Relaxed structures from a DFT study of these cases:
- a 2-atom Ni cluster on α-cristobalite SiO2(101) with 4.9 single silanols per nm²
- a single Ni adatom on α-cristobalite SiO2(101) with 4.9 single silanols per nm²
- a 3-atom Ni cluster on α-cristobalite SiO2(101) with 4.9 single silanols per nm²
- a 4-atom Ni cluster on α-cristobalite SiO2(101) with 4.9 single silanols per nm²
- a 5-atom Ni cluster on α-cristobalite SiO2(101) with 4.9 single silanols per nm²
- a 6-atom Ni cluster on α-cristobalite SiO2(101) with 4.9 single silanols per nm²

They can include metastable forms and reference structures, such as a clean host or a free molecule. Learned potentials proposed many of the starting structures, and made any amorphous part.

A slab (H16NiO64Si32), relaxed in r2SCAN+rVV10 with the first 40 atoms held:
113
Lattice="12.8567 0 0 -2.0524 12.6918 0 0 0 26.8" pbc="T T F"
H 7.08 2.814 2
H 3.353 5.987 2
H -0.375 9.16 2
H 8.755 12.333 2
H 1.73 0.184 2.474
H 10.859 3.357 2.474
H 7.132 6.53 2.474
H 3.405 9.703 2.474
O 5.86 1.102 3.332
O 2.133 4.275 3.332
O 11.262 7.448 3.332
O 7.535 10.621 3.332
Si 6.589 2.542 3.355
Si 2.862 5.715 3.355
Si -0.866 8.888 3.355
Si 8.264 12.061 3.355
Si 2.254 0.294 3.843
O 9.267 0.518 3.774
Si 11.383 3.467 3.843
O 5.539 3.691 3.774
Si 7.656 6.64 3.843
O 1.812 6.864 3.774
Si 3.929 9.813 3.843
O 10.941 10.037 3.774
O 0 2.816 3.898
O 9.129 5.989 3.898
O 5.402 9.162 3.898
O 1.675 12.335 3.898
Si 5.232 0.017 4.345
O 2.383 1.84 4.29
Si 1.505 3.19 4.345
O 11.512 5.013 4.29
Si 10.634 6.363 4.345
O 7.785 8.186 4.29
Si 6.907 9.536 4.345
O 4.058 11.359 4.29
O 7.806 2.578 4.414
O 4.078 5.75 4.414
O 0.351 8.923 4.414
O 9.48 12.096 4.414
Si 9.103 1.719 4.854
O 10.409 2.672 4.865
Si 5.379 4.893 4.855
O 6.681 5.848 4.863
Si 1.652 8.066 4.851
O 2.954 9.019 4.862
Si 10.782 11.236 4.854
O -0.78 12.2 4.864
O 5.227 0.666 5.816
O 1.498 3.843 5.819
O 10.65 7.016 5.82
O 6.941 10.184 5.819
O 1.467 7.481 6.346
O 10.627 10.632 6.347
O 8.901 1.157 6.356
O 5.198 4.34 6.365
O 5.437 8.575 7.241
Si 4.558 0.504 7.281
O 0.016 2.285 7.336
Si 0.832 3.681 7.271
O 9.193 5.381 7.256
Si 9.963 6.805 7.257
Si 6.243 9.98 7.252
O 1.73 11.768 7.272
O 3.594 1.799 7.479
O 5.248 11.213 7.547
O -0.159 4.914 7.582
O 8.941 8.016 7.569
Si 9.371 1.379 7.89
Si 5.666 4.581 7.899
Si 1.929 7.764 7.874
Si 11.06 10.891 7.888
O 10.841 0.764 8.13
O 7.132 3.976 8.174
O 5.773 6.154 8.246
O 3.39 7.149 8.169
O 2.044 9.34 8.17
O -0.327 10.321 8.229
O -1.722 12.471 8.186
O 5.789 0.549 8.331
O 9.495 2.947 8.255
Si 12.383 1.152 8.376
O 2.011 3.718 8.379
Si 8.684 4.335 8.394
O 11.114 6.861 8.396
Si 4.94 7.529 8.382
O 7.392 9.995 8.394
Si 1.225 10.72 8.404
Si 3.339 2.839 8.69
Si -0.404 6.024 8.739
Si 8.715 9.127 8.73
Si 4.999 12.318 8.709
O 0.861 7.022 8.842
O 9.988 10.122 8.829
O 8.345 0.588 8.859
O 4.607 3.819 8.864
O 5.185 8.207 9.844
O -0.172 1.781 9.864
O 8.937 5.007 9.857
O 1.631 11.148 9.961
Ni 3.273 0.268 10.077
O 2.967 2.119 10.143
O 8.366 8.394 10.143
O 4.605 11.535 10.089
H 9.849 4.979 10.176
O -0.76 5.301 10.157
H 6.093 8.159 10.177
H 2.583 11.089 10.191
H 2.013 2.168 10.341
H 8.773 7.539 10.321
H 5.051 10.697 10.258
H -0.225 4.553 10.434
H -0.175 1.138 10.582

A slab (H16NiO64Si32), relaxed in PBEsol with the first 40 atoms held:
113
Lattice="12.8567 0 0 -2.0524 12.6918 0 0 0 26.8" pbc="T T F"
H 7.08 2.814 2
H 3.353 5.987 2
H -0.375 9.16 2
H 8.755 12.333 2
H 1.73 0.184 2.474
H 10.859 3.357 2.474
H 7.132 6.53 2.474
H 3.405 9.703 2.474
O 5.86 1.102 3.332
O 2.133 4.275 3.332
O 11.262 7.448 3.332
O 7.535 10.621 3.332
Si 6.589 2.542 3.355
Si 2.862 5.715 3.355
Si -0.866 8.888 3.355
Si 8.264 12.061 3.355
Si 2.254 0.294 3.843
O 9.267 0.518 3.774
Si 11.383 3.467 3.843
O 5.539 3.691 3.774
Si 7.656 6.64 3.843
O 1.812 6.864 3.774
Si 3.929 9.813 3.843
O 10.941 10.037 3.774
O 0 2.816 3.898
O 9.129 5.989 3.898
O 5.402 9.162 3.898
O 1.675 12.335 3.898
Si 5.232 0.017 4.345
O 2.383 1.84 4.29
Si 1.505 3.19 4.345
O 11.512 5.013 4.29
Si 10.634 6.363 4.345
O 7.785 8.186 4.29
Si 6.907 9.536 4.345
O 4.058 11.359 4.29
O 7.806 2.578 4.414
O 4.078 5.75 4.414
O 0.351 8.923 4.414
O 9.48 12.096 4.414
Si 9.106 1.719 4.869
O 10.415 2.674 4.882
Si 5.38 4.892 4.874
O 6.688 5.846 4.88
Si 1.654 8.066 4.868
O 2.963 9.018 4.876
Si 10.785 11.233 4.869
O -0.777 12.206 4.879
O 5.253 0.67 5.821
O 1.468 3.854 5.825
O 10.641 7.016 5.827
O 6.947 10.185 5.825
O 8.919 1.176 6.393
O 5.192 4.368 6.408
O 1.472 7.501 6.379
O 10.634 10.633 6.374
O 1.698 11.767 7.227
Si 4.532 0.498 7.27
Si 0.798 3.726 7.284
O 9.141 5.4 7.273
Si 9.923 6.827 7.258
O 5.419 8.572 7.251
Si 6.223 9.986 7.252
O 3.574 1.819 7.412
O -0.036 2.332 7.38
O 8.896 8.05 7.543
O 5.22 11.23 7.512
O -0.182 4.972 7.607
Si 1.883 7.868 7.918
Si 11.039 10.907 7.932
Si 9.327 1.411 7.952
Si 5.607 4.602 7.968
O 1.981 9.441 8.183
O -1.766 12.504 8.199
O 10.799 0.82 8.284
O 9.433 2.982 8.332
O 7.084 4.03 8.292
O 3.338 7.248 8.288
O 5.748 0.557 8.359
Si 12.359 1.192 8.429
O 1.99 3.755 8.387
O 5.677 6.171 8.358
O 11.059 6.909 8.416
O 7.358 10.034 8.416
O -0.362 10.358 8.353
Si 8.647 4.393 8.461
Si 4.902 7.592 8.453
Si 1.192 10.859 8.517
Si 3.285 2.809 8.657
Si 8.675 9.137 8.738
Si 4.958 12.301 8.708
Si -0.441 6.092 8.765
O 8.294 0.59 8.903
O 4.56 3.775 8.918
O 0.81 7.105 8.885
O 9.945 10.139 8.868
O -0.082 1.807 9.918
O 8.958 5.106 9.904
O 5.227 8.335 9.882
Ni 3.259 0.11 9.968
O 2.792 1.924 9.992
H 1.801 1.965 10.103
O 8.293 8.358 10.13
H 4.944 10.549 10.132
O 1.786 11.076 10.104
O 4.564 11.452 10.066
H 9.905 5.104 10.166
O -0.829 5.384 10.194
H 8.637 7.449 10.238
H 6.173 8.287 10.151
H 2.786 11.12 10.186
H -0.221 4.716 10.549
H 12.544 1.232 10.668

A slab (H16NiO64Si32), relaxed in rev-vdW-DF2 with the first 40 atoms held:
113
Lattice="12.8567 0 0 -2.0524 12.6918 0 0 0 26.8" pbc="T T F"
H 7.08 2.814 2
H 3.353 5.987 2
H -0.375 9.16 2
H 8.755 12.333 2
H 1.73 0.184 2.474
H 10.859 3.357 2.474
H 7.132 6.53 2.474
H 3.405 9.703 2.474
O 5.86 1.102 3.332
O 2.133 4.275 3.332
O 11.262 7.448 3.332
O 7.535 10.621 3.332
Si 6.589 2.542 3.355
Si 2.862 5.715 3.355
Si -0.866 8.888 3.355
Si 8.264 12.061 3.355
Si 2.254 0.294 3.843
O 9.267 0.518 3.774
Si 11.383 3.467 3.843
O 5.539 3.691 3.774
Si 7.656 6.64 3.843
O 1.812 6.864 3.774
Si 3.929 9.813 3.843
O 10.941 10.037 3.774
O 0 2.816 3.898
O 9.129 5.989 3.898
O 5.402 9.162 3.898
O 1.675 12.335 3.898
Si 5.232 0.017 4.345
O 2.383 1.84 4.29
Si 1.505 3.19 4.345
O 11.512 5.013 4.29
Si 10.634 6.363 4.345
O 7.785 8.186 4.29
Si 6.907 9.536 4.345
O 4.058 11.359 4.29
O 7.806 2.578 4.414
O 4.078 5.75 4.414
O 0.351 8.923 4.414
O 9.48 12.096 4.414
Si 9.104 1.716 4.873
O 10.417 2.672 4.892
Si 5.38 4.889 4.875
O 6.689 5.849 4.89
Si 1.653 8.062 4.871
O 2.962 9.02 4.889
Si 10.783 11.231 4.873
O -0.772 12.201 4.891
O 5.229 0.669 5.829
O 1.498 3.851 5.83
O 10.652 7.022 5.83
O 6.944 10.191 5.829
O 8.886 1.148 6.383
O 5.188 4.33 6.393
O 1.456 7.469 6.373
O 10.616 10.621 6.375
Si 4.554 0.498 7.302
Si 0.829 3.678 7.289
O 9.203 5.359 7.277
Si 9.96 6.802 7.275
O 5.446 8.552 7.26
Si 6.24 9.976 7.269
O 1.735 11.745 7.293
O 0.022 2.265 7.356
O 3.568 1.79 7.5
O -0.186 4.905 7.604
O 8.915 8.007 7.587
O 5.223 11.204 7.562
Si 9.378 1.355 7.924
Si 5.676 4.558 7.936
Si 1.94 7.741 7.91
Si 11.069 10.867 7.926
O 10.85 0.71 8.144
O 7.145 3.925 8.197
O 3.404 7.097 8.191
O 2.086 9.321 8.219
O -1.683 12.453 8.242
O 9.535 2.927 8.309
O 5.814 6.135 8.302
O -0.315 10.269 8.256
O 5.785 0.562 8.37
Si 12.391 1.131 8.411
O 2.009 3.736 8.41
Si 8.698 4.315 8.434
O 11.112 6.883 8.428
Si 4.954 7.509 8.421
O 7.389 10.014 8.426
Si 1.24 10.7 8.449
Si 3.328 2.828 8.732
Si 4.989 12.303 8.748
Si -0.415 6.016 8.779
Si 8.703 9.115 8.769
O 8.351 0.567 8.913
O 4.616 3.796 8.918
O 0.871 7.001 8.897
O 9.994 10.1 8.884
O -0.189 1.783 9.91
O 8.935 5.006 9.904
O 5.185 8.208 9.89
O 1.642 11.129 10.02
Ni 3.257 0.253 10.124
O 4.579 11.505 10.129
O 2.926 2.109 10.192
H 9.858 4.978 10.229
O -0.799 5.286 10.201
H 6.103 8.156 10.227
O 8.328 8.369 10.183
H 2.609 11.084 10.243
H 8.716 7.491 10.346
H 5.01 10.642 10.279
H 1.955 2.156 10.367
H -0.275 4.513 10.473
H 12.64 1.138 10.64

A slab (H16Ni2O64Si32, net moment 2 μB), relaxed in r2SCAN+rVV10 with the first 40 atoms held:
114
Lattice="12.8567 0 0 -2.0524 12.6918 0 0 0 26.8" pbc="T T F"
H 7.08 2.814 2
H 3.353 5.987 2
H -0.375 9.16 2
H 8.755 12.333 2
H 1.73 0.184 2.474
H 10.859 3.357 2.474
H 7.132 6.53 2.474
H 3.405 9.703 2.474
O 5.86 1.102 3.332
O 2.133 4.275 3.332
O 11.262 7.448 3.332
O 7.535 10.621 3.332
Si 6.589 2.542 3.355
Si 2.862 5.715 3.355
Si -0.866 8.888 3.355
Si 8.264 12.061 3.355
Si 2.254 0.294 3.843
O 9.267 0.518 3.774
Si 11.383 3.467 3.843
O 5.539 3.691 3.774
Si 7.656 6.64 3.843
O 1.812 6.864 3.774
Si 3.929 9.813 3.843
O 10.941 10.037 3.774
O 0 2.816 3.898
O 9.129 5.989 3.898
O 5.402 9.162 3.898
O 1.675 12.335 3.898
Si 5.232 0.017 4.345
O 2.383 1.84 4.29
Si 1.505 3.19 4.345
O 11.512 5.013 4.29
Si 10.634 6.363 4.345
O 7.785 8.186 4.29
Si 6.907 9.536 4.345
O 4.058 11.359 4.29
O 7.806 2.578 4.414
O 4.078 5.75 4.414
O 0.351 8.923 4.414
O 9.48 12.096 4.414
Si 5.37 4.889 4.847
Si 9.104 1.72 4.857
O 10.408 2.675 4.863
O 6.681 5.838 4.867
Si 1.654 8.066 4.851
O 2.954 9.023 4.864
Si 10.78 11.24 4.857
O -0.773 12.194 4.862
O 5.264 0.663 5.821
O 1.555 3.841 5.816
O 10.626 6.958 5.85
O 6.94 10.18 5.822
O 5.091 4.301 6.321
O 8.92 1.162 6.363
O 1.484 7.49 6.353
O 10.605 10.691 6.369
O 0.111 2.144 7.195
O 5.569 8.465 7.244
O 1.794 11.658 7.225
Si 4.612 0.392 7.265
Si 0.899 3.555 7.25
Si 10.014 6.743 7.329
Si 6.303 9.908 7.275
O 9.243 5.332 7.413
O 3.575 1.576 7.62
O -0.132 4.753 7.597
O 5.253 11.086 7.623
O 9.037 7.97 7.693
Si 5.662 4.456 7.825
Si 9.399 1.35 7.901
O 7.122 3.784 7.878
Si 2.012 7.695 7.872
Si -1.757 10.893 7.901
O 10.887 0.757 8.109
O 3.482 7.086 8.099
O -0.283 10.278 8.124
O 5.832 6.012 8.22
O 9.496 2.9 8.341
O 2.092 9.252 8.273
O -1.644 12.457 8.304
O 5.778 0.411 8.385
Si 12.426 1.141 8.356
O 2.048 3.582 8.385
Si 8.579 4.235 8.419
O 11.244 6.775 8.398
Si 5.041 7.41 8.364
O 7.471 9.961 8.389
Si 1.266 10.636 8.373
Si -0.291 5.913 8.699
O 8.375 0.512 8.834
Si 3.362 2.711 8.757
O 4.644 3.69 8.828
O 0.982 6.88 8.828
Si 8.788 9.121 8.812
Si 5.037 12.229 8.752
O 10.065 10.113 8.864
O -0.222 1.911 9.788
O 5.267 8.054 9.84
O 1.491 11.323 9.833
O 8.366 4.793 9.908
H -0.459 4.172 10.142
H 0.66 1.823 10.176
O 2.992 2.016 10.182
O -0.513 5.143 10.161
H 6.169 8 10.188
H 2.393 11.272 10.179
O 4.667 11.539 10.181
O 8.41 8.494 10.255
H 3.39 1.162 10.379
H 5.128 10.729 10.42
H 9.056 5.157 10.508
H 9.029 7.898 10.732
Ni 11.001 5.89 11.398
Ni 9.423 6.531 12.584

A slab (H16Ni2O64Si32, net moment 2 μB), relaxed in r2SCAN+rVV10 with the first 40 atoms held:
114
Lattice="12.8567 0 0 -2.0524 12.6918 0 0 0 26.8" pbc="T T F"
H 7.08 2.814 2
H 3.353 5.987 2
H -0.375 9.16 2
H 8.755 12.333 2
H 1.73 0.184 2.474
H 10.859 3.357 2.474
H 7.132 6.53 2.474
H 3.405 9.703 2.474
O 5.86 1.102 3.332
O 2.133 4.275 3.332
O 11.262 7.448 3.332
O 7.535 10.621 3.332
Si 6.589 2.542 3.355
Si 2.862 5.715 3.355
Si -0.866 8.888 3.355
Si 8.264 12.061 3.355
Si 2.254 0.294 3.843
O 9.267 0.518 3.774
Si 11.383 3.467 3.843
O 5.539 3.691 3.774
Si 7.656 6.64 3.843
O 1.812 6.864 3.774
Si 3.929 9.813 3.843
O 10.941 10.037 3.774
O 0 2.816 3.898
O 9.129 5.989 3.898
O 5.402 9.162 3.898
O 1.675 12.335 3.898
Si 5.232 0.017 4.345
O 2.383 1.84 4.29
Si 1.505 3.19 4.345
O 11.512 5.013 4.29
Si 10.634 6.363 4.345
O 7.785 8.186 4.29
Si 6.907 9.536 4.345
O 4.058 11.359 4.29
O 7.806 2.578 4.414
O 4.078 5.75 4.414
O 0.351 8.923 4.414
O 9.48 12.096 4.414
Si 5.37 4.894 4.84
Si 1.656 8.066 4.846
Si 10.779 11.235 4.845
Si 9.107 1.715 4.855
O 10.405 2.679 4.866
O 6.683 5.837 4.869
O 2.952 9.027 4.859
O -0.778 12.196 4.864
O 5.244 0.686 5.816
O 1.495 3.836 5.823
O 6.947 10.19 5.819
O 10.663 6.958 5.851
O 8.962 1.104 6.346
O 5.093 4.324 6.326
O 1.516 7.467 6.333
O 10.594 10.611 6.322
Si 4.622 0.449 7.284
Si 0.903 3.677 7.314
Si 10.082 6.782 7.347
O 5.588 8.496 7.259
Si 6.323 9.937 7.281
O 1.778 11.738 7.268
O 0.114 2.26 7.391
O 9.253 5.39 7.416
O 5.286 11.117 7.644
O 3.609 1.649 7.666
O -0.077 4.894 7.682
O 9.078 8.012 7.658
Si 5.679 4.509 7.813
Si 2.049 7.738 7.839
Si -1.698 10.848 7.82
Si 9.45 1.324 7.878
O 7.136 3.819 7.876
O -0.24 10.201 8.021
O 10.935 0.731 8.133
O 3.508 7.081 8.082
O 2.214 9.316 8.128
O -1.554 12.435 8.089
O 9.524 2.905 8.193
O 5.889 6.055 8.228
Si 8.629 4.224 8.32
Si 1.289 10.621 8.341
O 5.823 0.464 8.365
Si 12.49 1.07 8.36
O 2.134 3.7 8.359
Si 5.05 7.439 8.366
O 7.499 9.977 8.392
O 11.241 6.809 8.467
O 8.415 0.541 8.837
Si 3.405 2.804 8.774
O 0.988 7.068 8.83
Si 8.841 9.161 8.774
O 10.114 10.155 8.843
Si 5.062 12.273 8.761
O 4.708 3.765 8.872
Si -0.241 6.018 8.862
O -0.076 1.473 9.943
O 8.523 4.77 9.896
O 5.26 8.056 9.856
O 1.383 11.186 9.852
H 0.856 1.523 10.218
O 3.089 2.079 10.198
H 6.168 8.09 10.183
O 8.501 8.517 10.232
H 2.257 11.357 10.219
O 4.679 11.623 10.2
H 7.635 4.758 10.274
O -0.226 5.435 10.348
H 5.17 10.856 10.506
H 11.978 4.726 10.627
H 9.206 8.066 10.703
Ni 11.391 2.51 10.915
H 3.236 2.577 11.005
Ni 9.997 4.104 11.106

A slab (H16Ni2O64Si32, net moment 2 μB), relaxed in r2SCAN+rVV10 with the first 40 atoms held:
114
Lattice="12.8567 0 0 -2.0524 12.6918 0 0 0 26.8" pbc="T T F"
H 7.08 2.814 2
H 3.353 5.987 2
H -0.375 9.16 2
H 8.755 12.333 2
H 1.73 0.184 2.474
H 10.859 3.357 2.474
H 7.132 6.53 2.474
H 3.405 9.703 2.474
O 5.86 1.102 3.332
O 2.133 4.275 3.332
O 11.262 7.448 3.332
O 7.535 10.621 3.332
Si 6.589 2.542 3.355
Si 2.862 5.715 3.355
Si -0.866 8.888 3.355
Si 8.264 12.061 3.355
Si 2.254 0.294 3.843
O 9.267 0.518 3.774
Si 11.383 3.467 3.843
O 5.539 3.691 3.774
Si 7.656 6.64 3.843
O 1.812 6.864 3.774
Si 3.929 9.813 3.843
O 10.941 10.037 3.774
O 0 2.816 3.898
O 9.129 5.989 3.898
O 5.402 9.162 3.898
O 1.675 12.335 3.898
Si 5.232 0.017 4.345
O 2.383 1.84 4.29
Si 1.505 3.19 4.345
O 11.512 5.013 4.29
Si 10.634 6.363 4.345
O 7.785 8.186 4.29
Si 6.907 9.536 4.345
O 4.058 11.359 4.29
O 7.806 2.578 4.414
O 4.078 5.75 4.414
O 0.351 8.923 4.414
O 9.48 12.096 4.414
Si 1.652 8.066 4.849
Si 9.104 1.721 4.856
O 10.411 2.671 4.865
Si 5.374 4.891 4.852
O 6.679 5.843 4.865
O 2.953 9.023 4.864
Si 10.779 11.238 4.857
O -0.775 12.194 4.865
O 5.251 0.661 5.823
O 1.527 3.834 5.821
O 10.673 6.984 5.834
O 6.926 10.171 5.829
O 5.137 4.312 6.34
O 1.471 7.485 6.344
O 8.909 1.169 6.364
O 10.591 10.681 6.365
O 0.083 2.165 7.244
O 9.176 5.338 7.233
O 1.725 11.699 7.232
Si 4.574 0.417 7.262
Si 0.863 3.589 7.262
Si 9.988 6.736 7.272
O 5.485 8.504 7.254
Si 6.267 9.923 7.278
O 3.559 1.627 7.599
O -0.164 4.79 7.591
O 8.991 7.967 7.584
O 5.252 11.134 7.618
Si 9.365 1.38 7.906
Si 5.652 4.5 7.865
Si 1.955 7.714 7.873
Si 11.057 10.869 7.907
O 7.118 3.858 8.026
O 10.843 0.765 8.136
O 3.417 7.09 8.133
O -0.322 10.273 8.149
O 5.789 6.064 8.246
O 2.069 9.281 8.235
O 9.496 2.941 8.307
O -1.696 12.439 8.304
O 5.731 0.425 8.391
Si 12.388 1.125 8.359
O 2.02 3.62 8.385
Si 8.631 4.314 8.379
O 11.142 6.737 8.416
Si 4.97 7.449 8.381
O 7.431 9.937 8.403
Si 1.229 10.652 8.374
Si 3.331 2.747 8.749
Si -0.356 5.921 8.727
O 8.322 0.575 8.84
O 4.614 3.726 8.841
O 0.883 6.95 8.815
Si 8.748 9.061 8.755
O 10.012 10.072 8.849
Si 5.005 12.264 8.755
O -0.272 1.851 9.832
O 8.768 5.075 9.798
O 1.464 11.319 9.84
O 5.192 8.106 9.853
O -0.477 5.077 10.13
H 0.638 1.923 10.165
O 2.933 2.036 10.159
H 8.704 7.375 10.231
H 6.091 8.051 10.205
O 8.421 8.297 10.152
H 2.369 11.277 10.179
O 4.64 11.563 10.178
H 3.363 1.208 10.394
H 5.111 10.761 10.425
H 9.284 4.592 10.526
Ni 11.307 3.281 10.65
H -0.777 5.509 10.94
Ni 10.024 3.55 12.297

A slab (H16Ni2O64Si32, net moment 2 μB), relaxed in r2SCAN+rVV10 with the first 40 atoms held:
114
Lattice="12.8567 0 0 -2.0524 12.6918 0 0 0 26.8" pbc="T T F"
H 7.08 2.814 2
H 3.353 5.987 2
H -0.375 9.16 2
H 8.755 12.333 2
H 1.73 0.184 2.474
H 10.859 3.357 2.474
H 7.132 6.53 2.474
H 3.405 9.703 2.474
O 5.86 1.102 3.332
O 2.133 4.275 3.332
O 11.262 7.448 3.332
O 7.535 10.621 3.332
Si 6.589 2.542 3.355
Si 2.862 5.715 3.355
Si -0.866 8.888 3.355
Si 8.264 12.061 3.355
Si 2.254 0.294 3.843
O 9.267 0.518 3.774
Si 11.383 3.467 3.843
O 5.539 3.691 3.774
Si 7.656 6.64 3.843
O 1.812 6.864 3.774
Si 3.929 9.813 3.843
O 10.941 10.037 3.774
O 0 2.816 3.898
O 9.129 5.989 3.898
O 5.402 9.162 3.898
O 1.675 12.335 3.898
Si 5.232 0.017 4.345
O 2.383 1.84 4.29
Si 1.505 3.19 4.345
O 11.512 5.013 4.29
Si 10.634 6.363 4.345
O 7.785 8.186 4.29
Si 6.907 9.536 4.345
O 4.058 11.359 4.29
O 7.806 2.578 4.414
O 4.078 5.75 4.414
O 0.351 8.923 4.414
O 9.48 12.096 4.414
Si 1.652 8.068 4.849
Si 9.105 1.721 4.854
O 10.411 2.672 4.862
Si 5.375 4.892 4.853
O 6.68 5.843 4.863
O 2.954 9.023 4.864
Si 10.775 11.238 4.851
O -0.774 12.188 4.865
O 5.26 0.627 5.838
O 1.536 3.825 5.824
O 10.683 6.981 5.833
O 6.934 10.174 5.824
O 5.143 4.328 6.348
O 10.537 10.678 6.348
O 8.919 1.169 6.359
O 1.466 7.512 6.355
O 0.131 2.123 7.244
O 9.202 5.315 7.22
O 5.508 8.484 7.229
Si 4.617 0.388 7.295
Si 0.89 3.558 7.269
Si 10.005 6.716 7.27
Si 6.283 9.908 7.272
O 1.729 11.69 7.279
O 3.614 1.611 7.623
O -0.148 4.746 7.605
O 9 7.934 7.592
O 5.26 11.104 7.624
Si 9.383 1.369 7.899
Si 5.665 4.506 7.872
Si 1.951 7.705 7.887
Si 11.041 10.829 7.877
O 7.133 3.866 8.019
O -0.341 10.194 8.019
O 10.866 0.756 8.113
O 3.424 7.1 8.116
Si 12.414 1.087 8.35
O 9.512 2.928 8.309
O 5.791 6.067 8.274
O 2.035 9.26 8.323
O -1.685 12.389 8.304
O 5.771 0.372 8.422
O 2.05 3.592 8.387
Si 8.65 4.301 8.371
O 11.162 6.709 8.41
Si 4.976 7.456 8.37
O 7.45 9.911 8.39
Si 1.176 10.627 8.362
Si -0.347 5.883 8.734
O 8.346 0.57 8.831
Si 3.367 2.732 8.763
O 0.9 6.903 8.818
Si 8.754 9.029 8.759
O 10.024 10.033 8.849
Si 5.057 12.221 8.789
O 4.635 3.728 8.851
O -0.251 1.805 9.828
O 8.789 5.071 9.787
O 5.169 8.155 9.83
O 1.309 11.364 9.809
O -0.476 5.051 10.141
H 0.66 1.886 10.157
O 2.979 2.023 10.177
H 8.677 7.336 10.22
H 6.064 8.125 10.196
O 8.426 8.268 10.157
O 4.886 11.514 10.23
H 4.912 10.552 10.256
H 3.424 1.198 10.396
H 9.3 4.588 10.518
Ni 11.33 3.229 10.649
H 1.411 10.82 10.592
H 11.95 5.441 10.917
Ni 10.055 3.578 12.298

A slab (H16Ni2O64Si32, net moment 2 μB), relaxed in r2SCAN+rVV10 with the first 40 atoms held:
114
Lattice="12.8567 0 0 -2.0524 12.6918 0 0 0 26.8" pbc="T T F"
H 7.08 2.814 2
H 3.353 5.987 2
H -0.375 9.16 2
H 8.755 12.333 2
H 1.73 0.184 2.474
H 10.859 3.357 2.474
H 7.132 6.53 2.474
H 3.405 9.703 2.474
O 5.86 1.102 3.332
O 2.133 4.275 3.332
O 11.262 7.448 3.332
O 7.535 10.621 3.332
Si 6.589 2.542 3.355
Si 2.862 5.715 3.355
Si -0.866 8.888 3.355
Si 8.264 12.061 3.355
Si 2.254 0.294 3.843
O 9.267 0.518 3.774
Si 11.383 3.467 3.843
O 5.539 3.691 3.774
Si 7.656 6.64 3.843
O 1.812 6.864 3.774
Si 3.929 9.813 3.843
O 10.941 10.037 3.774
O 0 2.816 3.898
O 9.129 5.989 3.898
O 5.402 9.162 3.898
O 1.675 12.335 3.898
Si 5.232 0.017 4.345
O 2.383 1.84 4.29
Si 1.505 3.19 4.345
O 11.512 5.013 4.29
Si 10.634 6.363 4.345
O 7.785 8.186 4.29
Si 6.907 9.536 4.345
O 4.058 11.359 4.29
O 7.806 2.578 4.414
O 4.078 5.75 4.414
O 0.351 8.923 4.414
O 9.48 12.096 4.414
Si 9.107 1.716 4.845
Si 10.779 11.241 4.841
O 10.404 2.678 4.864
Si 5.381 4.89 4.86
O 6.678 5.852 4.863
Si 1.643 8.065 4.851
O 2.954 9.012 4.868
O -0.773 12.193 4.862
O 5.263 0.627 5.842
O 1.558 3.857 5.81
O 10.608 7.005 5.83
O 6.953 10.156 5.833
O 8.943 1.085 6.322
O 1.375 7.518 6.349
O 10.566 10.661 6.323
O 5.242 4.305 6.364
O 0.088 2.205 7.196
Si 0.883 3.611 7.247
Si 4.64 0.408 7.313
Si 9.986 6.853 7.313
O 5.433 8.606 7.313
Si 6.306 9.974 7.293
O 1.795 11.688 7.336
O 9.164 5.456 7.375
O 3.636 1.629 7.641
O -0.137 4.816 7.576
O 5.309 11.219 7.571
O 9.03 8.087 7.689
Si 9.463 1.363 7.828
Si -1.759 10.91 7.827
Si 5.688 4.556 7.908
Si 1.902 7.678 7.868
O 3.375 7.034 7.958
O -0.315 10.206 8.003
O 10.929 0.752 8.101
O 9.569 2.952 8.068
O -1.55 12.483 8.142
O 7.158 3.951 8.217
O 5.757 6.142 8.207
Si 12.481 1.133 8.324
Si 4.878 7.477 8.319
O 2.044 9.227 8.321
O 5.808 0.423 8.437
O 2.036 3.609 8.381
Si 8.723 4.283 8.388
O 11.199 6.827 8.381
O 7.429 9.97 8.444
Si 1.2 10.608 8.38
Si -0.383 5.917 8.737
O 8.414 0.655 8.836
Si 3.367 2.772 8.759
O 4.624 3.782 8.847
O 10.031 10.273 8.834
Si 5.124 12.308 8.752
O 0.915 6.874 8.868
Si 8.812 9.206 8.864
O -0.146 1.786 9.799
O 1.332 11.314 9.842
O 9.115 4.673 9.947
O 4.918 8.088 9.861
H 4.896 9.053 9.966
H 0.76 1.748 10.137
H 10.067 4.787 10.139
O -0.797 5.154 10.123
O 2.996 2.079 10.186
O 4.991 11.488 10.155
H -0.337 4.334 10.338
H 3.499 1.303 10.449
O 8.779 8.657 10.359
H 8.123 7.942 10.645
H 1.132 10.785 10.617
Ni 7.82 5.837 10.934
H 5.579 11.736 10.872
Ni 6.121 7.033 11.17
